Relaxed structures: Ia-3 Ho2O3(110) on P42/nmc HfO2(100)

1 cell of Ho2O3(110) on 4 of HfO2(100), with [1-1-1] along [021]; the film is strained by −1.9% and −4.0% in the plane and +2.8% along its normal. The learned potential PET-MAD placed the film on the substrate, for up to three pairs of terminations. DFT then relaxed up to 6 Å on each side of the interface, with the rest of the substrate held and the rest of the film rigid, and the same atoms of each slab alone.

The interface (44 Hf, 40 Ho and 148 O atoms), relaxed in r2SCAN+rVV10:
232
Lattice="7.1284 5.1523 0 -7.1284 5.1523 0 0 0 51.2" pbc="T T F"
O -5.346 6.063 6.892
O -1.782 6.063 6.892
O 1.782 6.063 6.892
O 5.346 6.063 6.892
O -1.783 3.343 6.957
O 1.781 3.343 6.957
O -1.783 8.495 6.957
O 1.781 8.495 6.957
Hf -0.001 2.046 7.232
Hf -3.565 7.199 7.232
Hf -0.001 7.199 7.232
Hf 3.564 7.199 7.232
Hf -5.346 4.676 8.496
Hf -1.782 4.676 8.496
Hf 1.782 4.676 8.496
Hf 5.347 4.676 8.496
O 0.001 0.693 8.744
O -3.563 5.846 8.744
O 0.001 5.846 8.744
O 3.565 5.846 8.744
O -3.565 3.313 8.791
O -0.001 3.313 8.791
O 3.563 3.313 8.791
O -0.001 8.465 8.791
O -5.348 4.135 10.557
O -1.784 4.135 10.557
O 1.78 4.135 10.557
O 5.345 4.135 10.557
O -1.782 1.568 10.713
O 1.783 1.568 10.713
Hf 0.002 2.522 10.723
O -1.782 6.72 10.713
O 1.783 6.72 10.713
Hf -3.562 7.675 10.723
Hf 0.002 7.675 10.723
Hf 3.566 7.675 10.723
O 0 1.038 12.396
O -3.564 3.615 12.396
O 0 3.615 12.396
O 3.564 3.615 12.396
Hf -5.346 5.152 12.396
Hf -1.782 5.152 12.396
Hf 1.782 5.152 12.396
Hf 5.346 5.152 12.396
O -3.564 6.191 12.396
O 0 6.191 12.396
O 3.564 6.191 12.396
O 0 8.767 12.396
O -1.782 1.538 14.178
O 1.782 1.538 14.178
Hf -3.564 2.576 14.178
Hf 0 2.576 14.178
Hf 3.564 2.576 14.178
O -5.346 4.114 14.178
O -1.782 4.114 14.178
O 1.782 4.114 14.178
O 5.346 4.114 14.178
O -1.782 6.69 14.178
O 1.782 6.69 14.178
Hf 0 7.729 14.178
O 0 1.038 15.961
O -3.564 3.615 15.961
O 0 3.615 15.961
O 3.564 3.615 15.961
Hf -5.346 5.152 15.961
Hf -1.782 5.152 15.961
Hf 1.782 5.152 15.961
Hf 5.346 5.152 15.961
O -3.564 6.191 15.961
O 0 6.191 15.961
O 3.564 6.191 15.961
O 0 8.767 15.961
O -1.782 1.538 17.743
O 1.782 1.538 17.743
Hf -3.564 2.576 17.743
Hf 0 2.576 17.743
Hf 3.564 2.576 17.743
O -5.346 4.114 17.743
O -1.782 4.114 17.743
O 1.782 4.114 17.743
O 5.346 4.114 17.743
O -1.782 6.69 17.743
O 1.782 6.69 17.743
Hf 0 7.729 17.743
O 0 1.038 19.525
O -3.564 3.615 19.525
O 0 3.615 19.525
O 3.564 3.615 19.525
Hf -5.346 5.152 19.525
Hf -1.782 5.152 19.525
Hf 1.782 5.152 19.525
Hf 5.346 5.152 19.525
O -3.564 6.191 19.525
O 0 6.191 19.525
O 3.564 6.191 19.525
O 0 8.767 19.525
O 1.77 1.533 21.321
O -1.704 1.557 21.334
Hf 0.036 2.585 21.295
O -5.267 4.144 21.329
O -1.914 4.132 21.34
O 1.796 4.097 21.314
O 5.397 4.129 21.288
O -1.777 6.683 21.318
O 1.702 6.707 21.317
Hf -3.566 7.699 21.294
Hf -0.045 7.749 21.258
Hf 3.558 7.718 21.364
O 3.58 6.068 22.768
O 0.085 8.736 23.029
O -0.114 3.594 23.058
O 3.728 3.612 23.073
Hf 1.794 5.197 23.064
Hf 5.376 5.167 23.101
O -3.599 6.172 23.112
O -3.665 3.567 23.25
Hf -5.363 5.034 23.197
Hf -1.848 5.046 23.177
O 0.071 1.03 23.303
O -0.085 6.16 23.273
O 1.768 3.975 24.69
O -1.983 1.492 24.784
Hf 3.557 2.631 24.79
O 1.939 6.61 24.759
Hf -0.005 7.596 24.797
Hf -0.038 2.608 24.907
O -1.756 3.979 24.923
O -1.526 9.136 24.901
O 1.929 1.474 25.119
O -1.923 6.592 25.099
O 1.524 9.099 25.074
Hf -3.581 2.792 25.19
O 3.518 3.633 26.612
O 0.09 3.856 26.605
Ho 1.809 5.197 26.577
Ho 5.17 5.243 26.598
O -0.169 1.269 26.812
O -3.518 4.173 26.755
O 0.149 6.813 26.828
Ho -1.588 5.222 26.893
Ho -5.425 5.255 26.852
O 3.526 6.64 26.987
Ho 0.229 2.712 28.48
O 1.536 8.966 28.546
O 5.493 4.274 28.57
O -5.049 6.569 28.629
Ho -3.593 2.943 28.699
Ho 3.583 3 28.719
O -2.081 6.53 28.732
O -1.607 3.814 28.827
O 1.73 4.324 28.792
Ho -0.208 7.749 28.907
Ho -5.573 5.25 30.342
O 3.601 6.535 30.253
O -0.174 1.591 30.38
O 0.145 6.261 30.503
Ho -1.799 5.219 30.565
Ho 5.349 5.207 30.614
O -3.735 4.155 30.661
O 3.726 3.686 30.842
Ho 1.981 5.17 30.854
O -0.049 9.017 30.909
Ho -3.375 2.636 32.22
O -5.241 6.167 32.345
O -2.004 6.616 32.33
O -1.478 3.875 32.382
Ho -0.007 2.263 32.496
Ho -0.005 7.498 32.492
O 1.463 3.876 32.61
O 5.223 6.163 32.644
O 1.988 6.616 32.659
Ho 3.36 2.642 32.769
Ho -1.986 5.162 34.129
O 0.024 9.043 34.075
O -3.736 3.679 34.165
O 3.709 4.156 34.336
Ho -5.356 5.213 34.403
Ho 1.773 5.215 34.403
O -0.165 6.27 34.473
O 0.153 1.596 34.64
Ho 5.531 5.264 34.677
O -3.61 6.536 34.73
Ho 0.185 7.786 36.037
O 1.559 3.812 36.147
O -1.677 4.262 36.163
O 2.083 6.553 36.196
Ho 3.551 2.927 36.312
Ho -3.575 3.011 36.31
O 5.023 6.551 36.427
O -5.471 4.262 36.461
O -1.58 8.96 36.476
Ho -0.207 2.636 36.586
Ho 1.581 5.271 37.946
O -3.541 6.536 37.893
O -0.17 6.747 37.984
O 0.144 1.115 38.15
Ho -1.79 5.214 38.22
Ho 5.337 5.21 38.221
O 3.399 4.157 38.292
O -3.411 3.68 38.456
O -0.04 3.89 38.546
Ho -5.161 5.157 38.493
Ho -3.372 7.768 39.883
O -1.993 1.477 39.97
O 1.902 6.178 39.991
O -1.474 9.021 40.012
Ho -0.008 7.409 40.142
Ho 0.009 2.361 40.16
O 1.987 1.444 40.332
O -1.898 6.128 40.34
O 1.47 9.03 40.286
Ho 3.362 7.817 40.405
O 3.417 3.692 41.816
O 0.029 3.918 41.787
Ho 5.179 5.167 41.773
O -0.165 1.165 42.143
O -3.42 4.142 42.068
Ho 1.785 5.236 42.086
Ho -5.375 5.231 42.198
O 0.156 6.818 42.324
O 3.551 6.541 42.391
Ho -1.612 5.294 42.5
O 2.102 1.533 43.735
Ho 0.271 2.743 43.68
O 5.493 4.282 43.787
Ho -3.535 2.908 43.872
Ho 3.562 3.062 43.926
O 1.649 8.888 43.992
O 1.751 4.356 44.104
O -2.005 6.658 44.149
O -1.608 3.632 44.205
Ho -0.257 7.907 44.154

The strained slab of Ia-3 Ho2O3(110) alone (40 Ho and 60 O atoms), relaxed in r2SCAN+rVV10:
100
Lattice="7.1284 5.1523 0 -7.1284 5.1523 0 0 0 32" pbc="T T F"
O 0.068 3.94 7.199
O 3.447 3.688 7.279
O -0.149 0.946 7.404
O -3.423 4.394 7.374
Ho 5.071 5.121 7.362
Ho -5.35 5.162 7.623
Ho 1.758 5.185 7.582
Ho -1.52 5.231 7.795
O 0.195 6.715 7.788
O 3.6 6.469 7.864
Ho 0.157 2.591 8.915
O -5.078 6.524 9.214
O 1.561 8.969 9.213
Ho -3.551 2.943 9.29
O 5.441 4.257 9.256
Ho 3.548 2.975 9.362
O -1.559 3.813 9.493
O 1.654 4.219 9.52
O -2.1 6.544 9.53
Ho -0.214 7.752 9.646
O 3.588 6.554 10.931
O -0.173 1.599 11.011
Ho -5.565 5.269 11.028
O 0.155 6.26 11.214
O -3.725 4.157 11.327
Ho -1.78 5.192 11.282
Ho 5.336 5.229 11.287
O 3.718 3.683 11.511
Ho 1.982 5.159 11.542
O -0.034 9.052 11.61
Ho -3.374 2.635 12.901
O -5.24 6.166 13.026
O -2.003 6.615 13.011
O -1.477 3.874 13.063
Ho -0.007 2.262 13.177
Ho -0.005 7.497 13.174
O 1.464 3.875 13.291
O 5.224 6.162 13.325
O 1.989 6.615 13.34
Ho 3.361 2.641 13.45
O -3.735 3.678 14.846
Ho -1.985 5.161 14.81
O 0.025 9.042 14.756
O 3.709 4.155 15.017
Ho -5.355 5.212 15.084
Ho 1.774 5.214 15.084
O -0.164 6.269 15.154
O 0.154 1.595 15.321
Ho 5.532 5.264 15.358
O -3.609 6.535 15.411
Ho 0.185 7.785 16.718
O 1.559 3.811 16.829
O -1.676 4.261 16.844
O 2.084 6.553 16.877
Ho 3.551 2.926 16.994
Ho -3.575 3.01 16.991
O -5.47 4.261 17.142
O 5.024 6.55 17.108
O -1.58 8.959 17.157
Ho -0.206 2.635 17.267
Ho 1.582 5.27 18.627
O -3.54 6.535 18.574
O -0.17 6.747 18.665
O 0.145 1.114 18.831
Ho -1.789 5.213 18.901
Ho 5.338 5.209 18.902
O 3.4 4.156 18.974
O -3.41 3.679 19.137
O -0.04 3.89 19.227
Ho -5.16 5.156 19.174
Ho -3.371 7.767 20.564
O -1.992 1.476 20.652
O 1.903 6.177 20.672
O -1.473 9.02 20.693
Ho 0.01 2.36 20.841
Ho -0.007 7.408 20.823
O 1.988 1.443 21.013
O -1.897 6.127 21.021
O 1.471 9.029 20.967
Ho 3.363 7.816 21.086
O 3.418 3.691 22.497
O 0.03 3.917 22.469
Ho 5.18 5.166 22.454
O -3.419 4.141 22.75
O -0.164 1.164 22.824
Ho 1.786 5.235 22.767
Ho -5.375 5.23 22.88
O 0.157 6.817 23.005
O 3.552 6.54 23.072
Ho -1.611 5.293 23.182
O 2.103 1.532 24.416
Ho 0.272 2.742 24.361
O 5.494 4.281 24.468
Ho -3.535 2.907 24.553
Ho 3.562 3.061 24.608
O 1.65 8.887 24.673
O 1.752 4.355 24.786
O -2.004 6.657 24.83
Ho -0.256 7.906 24.835
O -1.607 3.631 24.886

The interface (44 Hf, 40 Ho and 148 O atoms), relaxed in r2SCAN+rVV10:
232
Lattice="7.1284 5.1523 0 -7.1284 5.1523 0 0 0 51.2" pbc="T T F"
O -1.783 3.343 6.927
O 1.781 3.343 6.927
O -5.346 6.063 6.862
O -1.782 6.063 6.862
O 1.782 6.063 6.862
O 5.346 6.063 6.862
O -1.783 8.495 6.927
O 1.781 8.495 6.927
Hf -0.001 2.046 7.202
Hf -3.565 7.199 7.202
Hf -0.001 7.199 7.202
Hf 3.564 7.199 7.202
Hf -5.346 4.676 8.466
Hf -1.782 4.676 8.466
Hf 1.782 4.676 8.466
Hf 5.347 4.676 8.466
O 0.001 0.693 8.714
O -3.563 5.846 8.714
O 0.001 5.846 8.714
O 3.565 5.846 8.714
O -3.565 3.313 8.761
O -0.001 3.313 8.761
O 3.563 3.313 8.761
O -0.001 8.465 8.761
O -5.348 4.135 10.527
O -1.784 4.135 10.527
O 1.78 4.135 10.527
O 5.345 4.135 10.527
O -1.782 1.568 10.683
O 1.783 1.568 10.683
Hf 0.002 2.522 10.693
O -1.782 6.72 10.683
O 1.783 6.72 10.683
Hf -3.562 7.675 10.693
Hf 0.002 7.675 10.693
Hf 3.566 7.675 10.693
O 0 1.038 12.366
O -3.564 3.615 12.366
O 0 3.615 12.366
O 3.564 3.615 12.366
Hf -5.346 5.152 12.366
Hf -1.782 5.152 12.366
Hf 1.782 5.152 12.366
Hf 5.346 5.152 12.366
O -3.564 6.191 12.366
O 0 6.191 12.366
O 3.564 6.191 12.366
O 0 8.767 12.366
O -1.782 1.538 14.148
O 1.782 1.538 14.148
Hf -3.564 2.576 14.148
Hf 0 2.576 14.148
Hf 3.564 2.576 14.148
O -5.346 4.114 14.148
O -1.782 4.114 14.148
O 1.782 4.114 14.148
O 5.346 4.114 14.148
O -1.782 6.69 14.148
O 1.782 6.69 14.148
Hf 0 7.729 14.148
O 0 1.038 15.93
O -3.564 3.615 15.93
O 0 3.615 15.93
O 3.564 3.615 15.93
Hf -5.346 5.152 15.93
Hf -1.782 5.152 15.93
Hf 1.782 5.152 15.93
Hf 5.346 5.152 15.93
O -3.564 6.191 15.93
O 0 6.191 15.93
O 3.564 6.191 15.93
O 0 8.767 15.93
O -1.782 1.538 17.713
O 1.782 1.538 17.713
Hf -3.564 2.576 17.713
Hf 0 2.576 17.713
Hf 3.564 2.576 17.713
O -5.346 4.114 17.713
O -1.782 4.114 17.713
O 1.782 4.114 17.713
O 5.346 4.114 17.713
O -1.782 6.69 17.713
O 1.782 6.69 17.713
Hf 0 7.729 17.713
O 0 1.038 19.495
O -3.564 3.615 19.495
O 0 3.615 19.495
O 3.564 3.615 19.495
Hf -5.346 5.152 19.495
Hf -1.782 5.152 19.495
Hf 1.782 5.152 19.495
Hf 5.346 5.152 19.495
O -3.564 6.191 19.495
O 0 6.191 19.495
O 3.564 6.191 19.495
O 0 8.767 19.495
Hf -0.011 2.593 21.238
O 1.759 6.742 21.193
Hf -3.559 7.707 21.222
O -1.759 1.541 21.25
O 1.775 1.541 21.288
O -5.319 4.11 21.331
O -1.751 4.138 21.27
O 1.74 4.134 21.279
O 5.328 4.106 21.269
Hf -0.001 7.726 21.295
Hf 3.577 7.704 21.322
O -1.774 6.678 21.351
O 3.513 6.082 22.844
O -0.014 3.635 23.05
O 3.485 3.568 22.996
O -0.046 1.041 23.079
Hf -5.41 5.143 23.077
Hf -1.719 5.096 23.137
Hf 1.803 5.067 23.142
Hf 5.258 5.105 23.089
O -3.571 6.109 23.094
O 0.097 6.19 23.115
O -0.112 8.78 23.132
O -3.294 3.523 23.167
O 1.742 1.449 24.748
O -1.852 1.47 24.706
Hf -0.055 2.495 24.724
O -5.265 4.017 24.749
O -1.739 6.619 24.714
Hf -3.526 7.583 24.672
O 5.002 4.02 24.934
O 1.933 6.678 24.855
Hf 0.121 7.681 24.885
O 1.749 3.983 25.013
Hf -3.52 2.767 25.088
O -1.563 3.993 25.108
Ho 5.501 5.284 26.576
Ho -5.356 5.445 26.616
O -0.044 6.385 26.633
O 0.136 9.032 26.611
Ho 1.847 5.412 26.745
O -3.531 6.884 26.66
O -0.051 1.702 26.762
O -3.738 3.961 26.814
Ho -1.919 5.301 26.866
O 3.729 6.497 26.854
O 1.851 3.915 28.344
Ho -0.185 7.812 28.411
O -1.574 3.709 28.518
O 5.142 4.155 28.456
Ho -3.53 2.674 28.65
O 1.671 6.735 28.742
Ho -3.578 7.709 28.712
O -5.215 6.157 28.832
Ho 0.218 2.566 28.878
O -1.788 6.439 28.934
Ho 2.015 5.201 30.276
O -3.74 4.046 30.392
O 3.911 6.453 30.424
O 0.126 8.731 30.416
Ho -1.736 4.898 30.526
O -0.29 1.289 30.648
Ho 5.36 4.832 30.568
O 3.463 3.578 30.727
O 0.246 4.009 30.694
Ho -5.537 5.194 30.82
O -1.719 6.448 32.123
O 1.649 6.236 32.213
Ho 3.4 7.719 32.177
O 1.965 1.562 32.384
Ho 0.03 2.62 32.452
O -1.908 3.675 32.521
Ho 0.03 7.77 32.451
O 5.538 4.154 32.689
Ho -3.34 7.822 32.726
O -5.353 3.942 32.778
Ho -1.559 5.192 34.086
O -0.185 1.217 34.196
O 0.34 3.959 34.245
O 3.708 6.82 34.211
Ho -5.321 5.485 34.361
Ho 1.81 5.569 34.358
O 3.28 3.956 34.475
O -3.324 6.366 34.525
O -0.085 6.819 34.509
Ho 5.179 5.193 34.635
O -5.284 3.941 35.941
Ho -0.162 2.676 35.994
O -1.914 4.153 36.033
O -1.599 8.825 36.199
O 1.656 1.562 36.341
Ho -3.533 2.619 36.268
Ho 3.593 2.615 36.269
O 1.975 6.237 36.505
Ho 0.224 7.715 36.542
O -1.784 1.296 36.594
Ho -5.118 5.193 37.903
O 0.145 3.572 38.028
O 3.381 4.021 38.012
O -3.221 6.433 38.064
Ho -1.751 4.821 38.179
Ho 5.38 4.903 38.175
O -3.649 3.568 38.327
O -0.281 6.433 38.293
O 0.245 9.173 38.342
Ho 1.617 5.199 38.451
O -1.735 1.307 39.766
Ho 3.396 2.554 39.846
O -5.473 6.227 39.877
Ho 0.031 2.632 40.098
O 1.963 6.714 40.053
Ho 0.024 7.752 40.106
O -1.909 8.821 40.161
Ho -3.335 2.689 40.363
O -1.591 4.178 40.379
O 1.786 3.959 40.454
Ho 5.567 5.156 41.759
O -0.193 6.379 41.917
O -3.415 6.806 41.908
O 0.342 9.106 41.872
Ho -5.307 5.547 42.059
Ho 1.789 5.481 42.123
O -0.091 1.685 42.158
O -3.807 3.936 42.207
O 3.799 6.377 42.19
Ho -1.909 5.155 42.503
O 1.777 3.891 43.605
O 5.191 4.149 43.662
Ho -0.221 7.813 43.655
Ho -3.533 2.559 43.823
Ho -3.512 7.757 43.886
Ho 0.288 2.529 44.095
O -1.622 3.519 44.071
O 1.673 6.94 44.08
O -5.222 6.236 44.175
O -1.807 6.506 44.234

The strained slab of Ia-3 Ho2O3(110) alone (40 Ho and 60 O atoms), relaxed in r2SCAN+rVV10:
100
Lattice="7.1284 5.1523 0 -7.1284 5.1523 0 0 0 32" pbc="T T F"
O -0.167 6.189 7.221
Ho 5.628 5.28 7.27
O -3.521 6.893 7.297
O 0.26 9.203 7.285
O 3.73 6.274 7.43
Ho 1.774 5.487 7.542
Ho -5.324 5.614 7.505
O -0.145 1.643 7.642
O -3.872 4.095 7.68
Ho -2.046 5.305 7.739
Ho -0.159 7.828 8.892
O 1.821 3.95 8.975
O 5.214 4.192 9.062
Ho -3.496 2.624 9.173
O -1.592 3.719 9.235
Ho 3.58 2.645 9.294
O 1.665 6.699 9.31
Ho 0.198 2.589 9.604
O -5.169 6.273 9.573
O -1.813 6.469 9.594
O -3.756 3.999 11.014
Ho 2.021 5.216 10.951
O 0.138 8.695 11.012
O 3.905 6.431 11.073
Ho 5.38 4.821 11.21
Ho -1.775 4.9 11.196
O -0.288 1.276 11.329
O 3.465 3.596 11.36
O 0.236 4.044 11.378
Ho -5.525 5.167 11.468
O -1.72 6.448 12.77
Ho 3.399 7.719 12.824
O 1.649 6.236 12.86
O 1.965 1.562 13.031
Ho 0.03 2.62 13.099
Ho 0.029 7.77 13.098
O -1.908 3.675 13.168
O 5.538 4.154 13.336
O -5.353 3.942 13.425
Ho -3.341 7.822 13.373
Ho -1.559 5.192 14.733
O -0.185 1.217 14.843
O 0.34 3.959 14.892
O 3.708 6.82 14.858
Ho -5.322 5.485 15.008
Ho 1.809 5.569 15.005
O 3.279 3.956 15.122
O -3.324 6.366 15.172
O -0.086 6.819 15.156
Ho 5.178 5.193 15.282
Ho -0.162 2.676 16.641
O -5.284 3.941 16.588
O -1.914 4.153 16.68
O -1.6 8.825 16.846
Ho -3.533 2.619 16.915
Ho 3.593 2.615 16.916
O 1.656 1.562 16.988
O -1.784 1.296 17.241
O 1.974 6.237 17.152
Ho 0.224 7.715 17.189
Ho -5.119 5.193 18.55
O 0.144 3.572 18.675
O 3.381 4.021 18.659
O -3.221 6.433 18.711
Ho -1.751 4.821 18.826
Ho 5.38 4.903 18.822
O -0.281 6.433 18.94
O -3.649 3.568 18.974
O 0.244 9.173 18.989
Ho 1.616 5.199 19.098
O -1.735 1.307 20.413
Ho 3.396 2.554 20.493
O -5.473 6.227 20.524
Ho 0.031 2.632 20.745
O 1.963 6.714 20.7
Ho 0.024 7.752 20.754
O -1.91 8.821 20.808
Ho -3.336 2.689 21.01
O -1.592 4.178 21.026
O 1.785 3.959 21.101
Ho 5.567 5.156 22.406
O 0.342 9.106 22.52
O -0.194 6.379 22.564
O -3.415 6.806 22.555
Ho -5.307 5.547 22.706
O -0.092 1.685 22.805
Ho 1.789 5.481 22.77
O 3.798 6.377 22.837
O -3.807 3.936 22.855
Ho -1.91 5.155 23.15
O 1.776 3.891 24.252
O 5.19 4.149 24.309
Ho -0.221 7.813 24.302
Ho -3.534 2.559 24.47
Ho -3.512 7.757 24.533
Ho 0.287 2.529 24.742
O -1.623 3.519 24.718
O 1.673 6.94 24.727
O -5.223 6.236 24.822
O -1.808 6.506 24.881
